Relaxed crystal structures

FeCo4Ga5 (P4/mmm), relaxed in r2SCAN:
{"group": "P4/mmm", "cell": {"a": 2.807, "c": 15.109}, "sites": [["Fe", "1a", 0, 0, 0], ["Co", "2g", 0, 0, 0.2074], ["Co", "2g", 0, 0, 0.4026], ["Ga", "1d", 0.5, 0.5, 0.5], ["Ga", "2h", 0.5, 0.5, 0.1084], ["Ga", "2h", 0.5, 0.5, 0.3044]]}
